Relaxed structures: I4/mmm Ba2ZrO4(001) on P3121 Te(10-10)

6 cells of Ba2ZrO4(001) on 4 of Te(10-10), with [1-10] along [0001]; the film is strained by +0.7% and +0.6% in the plane and −0.2% along its normal. The learned potential PET-MAD placed the film on the substrate, for up to three pairs of terminations. DFT then relaxed up to 6 Å on each side of the interface, with the rest of the substrate held and the rest of the film rigid, and the same atoms of each slab alone.

The interface (36 Ba, 72 O, 72 Te and 18 Zr atoms), relaxed in r2SCAN+rVV10:
198
Lattice="0 5.9503 0 -17.8663 0 0 0 0 56" pbc="T T F"
Te -15.118 5.838 7.09
Te -10.651 5.838 7.09
Te -6.184 5.838 7.09
Te -1.718 5.838 7.09
Te -16.798 1.902 8.003
Te -12.331 1.902 8.003
Te -7.864 1.902 8.003
Te -3.398 1.902 8.003
Te -15.049 3.876 9.115
Te -10.583 3.876 9.115
Te -6.116 3.876 9.115
Te -1.65 3.876 9.115
Te -17.294 5.936 11.011
Te -12.827 5.936 11.011
Te -8.361 5.936 11.011
Te -3.894 5.936 11.011
Te -14.585 1.983 12.024
Te -10.118 1.983 12.024
Te -5.651 1.983 12.024
Te -1.185 1.983 12.024
Te -17.274 3.967 13.05
Te -12.807 3.967 13.05
Te -8.341 3.967 13.05
Te -3.874 3.967 13.05
Te -15.041 0 14.866
Te -10.574 0 14.866
Te -6.107 0 14.866
Te -1.641 0 14.866
Te -16.818 1.983 15.892
Te -12.351 1.983 15.892
Te -7.885 1.983 15.892
Te -3.418 1.983 15.892
Te -15.041 3.967 16.918
Te -10.574 3.967 16.918
Te -6.107 3.967 16.918
Te -1.641 3.967 16.918
Te -17.274 0 18.734
Te -12.807 0 18.734
Te -8.341 0 18.734
Te -3.874 0 18.734
Te -14.585 1.983 19.76
Te -10.118 1.983 19.76
Te -5.651 1.983 19.76
Te -1.185 1.983 19.76
Te -17.274 3.967 20.786
Te -12.807 3.967 20.786
Te -8.341 3.967 20.786
Te -3.874 3.967 20.786
Te -15.041 0 22.602
Te -10.574 0 22.602
Te -6.107 0 22.602
Te -1.641 0 22.602
Te -16.818 1.983 23.628
Te -12.351 1.983 23.628
Te -7.885 1.983 23.628
Te -3.418 1.983 23.628
Te -6.139 3.948 24.643
Te -15.025 3.971 24.637
Te -1.632 3.966 24.618
Te -10.565 3.989 24.667
Te -17.322 0.106 26.313
Te -3.932 5.944 26.38
Te -12.838 0.011 26.492
Te -8.164 5.745 26.791
Te -1.338 2.007 27.406
Te -5.807 1.787 27.538
Te -14.701 1.946 27.511
Te -9.919 1.691 27.925
Te -3.838 3.914 28.299
Te -17.568 4.113 28.324
Te -13.112 4.034 28.519
Te -8.246 3.492 29.237
O -8.08 2.792 31.139
Ba -2.122 0.059 31.332
Ba -14.157 0.09 31.413
O -17.23 0.233 31.419
O -11.465 0.21 31.425
O -5.345 0.237 31.425
O -2.271 2.718 31.414
O -14.042 2.786 31.437
Ba -8.107 0.13 31.481
Ba -17.11 2.87 31.525
Ba -11.303 2.901 31.454
Ba -5.131 2.887 31.46
O -9.668 4.485 33.208
O -15.647 4.47 33.34
O -6.743 4.461 33.329
O -3.741 4.479 33.344
Zr -11.197 0.012 33.415
Zr -5.207 0.008 33.425
O -9.68 1.531 33.359
Zr -2.241 2.968 33.438
O -0.76 4.453 33.362
O -15.659 1.5 33.528
O -6.768 1.524 33.51
Zr -14.159 2.981 33.481
Zr -8.214 3.017 33.523
O -12.655 4.456 33.477
Zr -17.141 5.944 33.45
O -3.775 1.512 33.569
O -0.771 1.486 33.592
O -12.67 1.502 33.666
Ba -8.214 0.017 35.431
Ba -17.14 3.01 35.447
Ba -11.215 3.022 35.437
Ba -5.173 3.024 35.427
Ba -14.193 5.932 35.434
Ba -2.249 5.924 35.421
O -8.297 3.102 35.526
O -14.224 3.104 35.607
O -2.309 3.11 35.583
O -17.13 5.838 35.582
O -5.309 5.847 35.572
O -11.024 5.872 35.565
O -14.169 0.018 38.039
O -8.214 0.018 38.039
O -2.258 0.018 38.039
O -17.147 2.994 38.039
O -11.191 2.994 38.039
O -5.236 2.994 38.039
Ba -17.146 0.021 38.18
Ba -11.191 0.021 38.18
Ba -5.235 0.021 38.18
Ba -14.168 2.997 38.18
Ba -8.213 2.997 38.18
Ba -2.258 2.997 38.18
Zr -14.169 0.02 40.155
Zr -8.213 0.02 40.155
Zr -2.258 0.02 40.155
O -15.659 1.508 40.153
O -12.679 1.506 40.156
O -9.703 1.508 40.153
O -6.723 1.506 40.156
O -3.748 1.508 40.153
O -0.768 1.506 40.156
Zr -17.147 2.996 40.155
Zr -11.191 2.996 40.155
Zr -5.236 2.996 40.155
O -15.656 4.481 40.156
O -12.681 4.483 40.153
O -9.701 4.481 40.156
O -6.726 4.483 40.153
O -3.745 4.481 40.156
O -0.77 4.483 40.153
Ba -17.146 0.022 42.129
Ba -11.19 0.022 42.129
Ba -5.235 0.022 42.129
Ba -14.168 2.997 42.129
Ba -8.213 2.997 42.129
Ba -2.257 2.997 42.129
O -14.169 0.021 42.27
O -8.213 0.021 42.27
O -2.258 0.021 42.27
O -17.146 2.996 42.27
O -11.191 2.996 42.27
O -5.236 2.996 42.27
O -17.151 0.022 44.717
O -11.196 0.022 44.717
O -5.241 0.022 44.717
O -14.174 2.997 44.717
O -8.218 2.997 44.717
O -2.263 2.997 44.717
Ba -14.169 0.024 44.865
Ba -8.214 0.024 44.865
Ba -2.259 0.024 44.865
Ba -17.147 2.999 44.865
Ba -11.192 2.999 44.865
Ba -5.236 2.999 44.865
Zr -17.147 0.023 46.862
Zr -11.191 0.023 46.862
Zr -5.236 0.023 46.862
O -15.66 1.509 46.857
O -12.686 1.506 46.856
O -9.705 1.509 46.857
O -6.731 1.506 46.856
O -3.749 1.509 46.857
O -0.775 1.506 46.856
Zr -14.169 2.998 46.862
Zr -8.213 2.998 46.862
Zr -2.258 2.998 46.862
O -15.664 4.482 46.856
O -12.682 4.484 46.857
O -9.708 4.482 46.856
O -6.727 4.484 46.857
O -3.753 4.482 46.856
O -0.771 4.484 46.857
Ba -14.161 0.026 48.79
Ba -8.206 0.026 48.79
Ba -2.25 0.026 48.79
Ba -17.139 3.001 48.79
Ba -11.184 3.001 48.79
Ba -5.228 3.001 48.79
O -17.156 0.017 48.919
O -11.201 0.017 48.919
O -5.245 0.017 48.919
O -14.178 2.992 48.919
O -8.223 2.992 48.919
O -2.267 2.992 48.919

The strained slab of I4/mmm Ba2ZrO4(001) alone (36 Ba, 72 O and 18 Zr atoms), relaxed in r2SCAN+rVV10:
126
Lattice="0 5.9503 0 -17.8663 0 0 0 0 30.72" pbc="T T F"
O -16.969 0.227 6.596
O -11.011 0.229 6.596
O -5.059 0.227 6.597
O -14.358 2.852 6.596
O -8.4 2.853 6.597
O -2.446 2.852 6.597
Ba -14.253 0.132 6.704
Ba -8.295 0.131 6.705
Ba -2.341 0.131 6.704
Ba -17.072 2.954 6.705
Ba -11.114 2.953 6.704
Ba -5.161 2.954 6.705
O -12.685 4.517 8.495
O -6.729 4.516 8.498
O -0.774 4.517 8.496
Zr -17.154 0.051 8.646
Zr -11.198 0.052 8.646
Zr -5.243 0.051 8.647
O -12.685 1.542 8.639
O -6.729 1.541 8.641
O -0.774 1.542 8.64
Zr -14.17 3.033 8.646
Zr -8.214 3.032 8.647
Zr -2.259 3.032 8.646
O -15.662 4.517 8.648
O -9.706 4.517 8.649
O -3.751 4.517 8.648
O -15.663 1.542 8.802
O -9.707 1.542 8.802
O -3.752 1.542 8.802
Ba -14.149 0.034 10.64
Ba -8.194 0.034 10.641
Ba -2.239 0.034 10.641
Ba -17.174 3.051 10.641
Ba -11.219 3.051 10.64
Ba -5.263 3.051 10.641
O -14.081 3.115 10.773
O -8.125 3.115 10.774
O -2.17 3.114 10.773
O -17.245 5.917 10.773
O -11.29 5.917 10.773
O -5.333 5.918 10.773
O -14.173 0.052 13.239
O -8.217 0.052 13.239
O -2.262 0.052 13.239
O -17.151 3.028 13.239
O -11.195 3.028 13.239
O -5.24 3.028 13.239
Ba -17.15 0.056 13.379
Ba -11.194 0.056 13.379
Ba -5.239 0.056 13.379
Ba -14.172 3.031 13.379
Ba -8.217 3.031 13.379
Ba -2.261 3.031 13.379
Zr -14.173 0.054 15.354
Zr -8.217 0.054 15.354
Zr -2.262 0.054 15.354
O -15.662 1.542 15.352
O -12.682 1.54 15.355
O -9.707 1.542 15.352
O -6.727 1.54 15.355
O -3.751 1.542 15.352
O -0.771 1.54 15.355
Zr -17.15 3.03 15.354
Zr -11.195 3.03 15.354
Zr -5.239 3.03 15.354
O -15.66 4.515 15.355
O -12.685 4.517 15.352
O -9.705 4.515 15.355
O -6.729 4.517 15.352
O -3.749 4.515 15.355
O -0.774 4.517 15.352
Ba -17.149 0.056 17.328
Ba -11.194 0.056 17.328
Ba -5.239 0.056 17.328
Ba -14.172 3.031 17.328
Ba -8.216 3.031 17.328
Ba -2.261 3.031 17.328
O -14.172 0.055 17.469
O -8.217 0.055 17.469
O -2.262 0.055 17.469
O -17.15 3.03 17.469
O -11.195 3.03 17.469
O -5.239 3.03 17.469
O -17.155 0.056 19.916
O -11.2 0.056 19.916
O -5.244 0.056 19.916
O -14.177 3.031 19.916
O -8.222 3.031 19.916
O -2.267 3.031 19.916
Ba -14.173 0.058 20.064
Ba -8.218 0.058 20.064
Ba -2.262 0.058 20.064
Ba -17.151 3.033 20.064
Ba -11.195 3.033 20.064
Ba -5.24 3.033 20.064
Zr -17.15 0.057 22.062
Zr -11.195 0.057 22.062
Zr -5.239 0.057 22.062
O -15.664 1.543 22.056
O -12.69 1.541 22.056
O -9.708 1.543 22.056
O -6.734 1.541 22.056
O -3.753 1.543 22.056
O -0.779 1.541 22.056
Zr -14.173 3.032 22.062
Zr -8.217 3.032 22.062
Zr -2.262 3.032 22.062
O -15.667 4.516 22.056
O -12.686 4.518 22.056
O -9.712 4.516 22.056
O -6.731 4.518 22.056
O -3.756 4.516 22.056
O -0.775 4.518 22.056
Ba -14.165 0.06 23.99
Ba -8.21 0.06 23.99
Ba -2.254 0.06 23.99
Ba -17.143 3.035 23.99
Ba -11.187 3.035 23.99
Ba -5.232 3.035 23.99
O -17.16 0.051 24.119
O -11.204 0.051 24.119
O -5.249 0.051 24.119
O -14.182 3.026 24.119
O -8.226 3.026 24.119
O -2.271 3.026 24.119
